Relaxed point defects in TaN (P-6m2)

Each is one defect in a periodic cell, named by the atoms that it adds and removes. Nearby atoms may have rearranged, and its site needn't be the most stable one. Unless it was free, the lattice is the bulk crystal's, which may come from another functional.

One interstitial B atom (BN36Ta36), relaxed in r2SCAN with the lattice free:
73
Lattice="4.411 7.6401 0 4.411 -7.6401 0 0 0 -11.5879" pbc="T T T"
N 4.466 -5.985 -10.144
N 2.931 -3.408 -10.144
N 5.877 -3.41 -10.144
N 4.402 -0.855 -10.144
N 7.353 -0.855 -10.144
N 1.466 -0.789 -10.144
B 1.466 0.84 -10.144
N 2.877 1.655 -10.144
N 5.877 1.696 -10.144
N 4.413 4.232 -10.144
Ta 4.404 -2.557 -8.693
Ta 5.877 -0.006 -8.693
Ta 4.412 2.541 -8.682
Ta 7.343 2.541 -8.682
Ta 2.939 5.083 -8.693
Ta 5.877 5.079 -8.682
Ta 5.877 -5.04 -8.637
Ta 2.99 -0.04 -8.637
Ta 8.764 -0.04 -8.637
N 4.404 -5.949 -7.232
N 2.931 -3.408 -7.247
N 5.877 -3.395 -7.237
N 1.466 -0.861 -7.232
N 4.416 -0.863 -7.237
N 7.339 -0.863 -7.237
N 2.94 1.691 -7.232
N 5.877 1.695 -7.247
N 4.412 4.233 -7.247
Ta 4.406 -2.556 -5.792
Ta 2.937 -0.009 -5.784
Ta 5.877 -0.008 -5.792
Ta 1.466 2.538 -5.784
Ta 4.407 2.538 -5.793
Ta 7.347 2.538 -5.793
Ta 2.938 5.084 -5.792
Ta 5.877 5.084 -5.793
Ta 4.407 7.631 -5.784
N 4.405 -5.95 -4.35
N 2.936 -3.405 -4.35
N 5.877 -3.403 -4.35
N 1.466 -0.86 -4.35
N 4.408 -0.858 -4.35
N 7.347 -0.858 -4.35
N 2.938 1.69 -4.35
N 5.877 1.69 -4.35
N 4.408 4.235 -4.35
Ta 4.406 -2.556 -2.908
Ta 2.937 -0.009 -2.916
Ta 5.877 -0.008 -2.908
Ta 1.466 2.538 -2.916
Ta 4.407 2.538 -2.906
Ta 7.347 2.538 -2.906
Ta 2.938 5.084 -2.908
Ta 5.877 5.084 -2.906
Ta 4.407 7.631 -2.916
N 4.404 -5.949 -1.468
N 2.931 -3.408 -1.453
N 5.877 -3.395 -1.463
N 1.466 -0.861 -1.468
N 4.416 -0.863 -1.463
N 7.339 -0.863 -1.463
N 2.94 1.691 -1.468
N 5.877 1.695 -1.453
N 4.412 4.233 -1.453
Ta 5.877 -5.04 -0.063
Ta 2.99 -0.04 -0.063
Ta 8.764 -0.04 -0.063
Ta 4.404 -2.557 -0.007
Ta 5.877 -0.006 -0.007
Ta 4.412 2.541 -0.018
Ta 7.343 2.541 -0.018
Ta 2.939 5.083 -0.007
Ta 5.877 5.079 -0.018
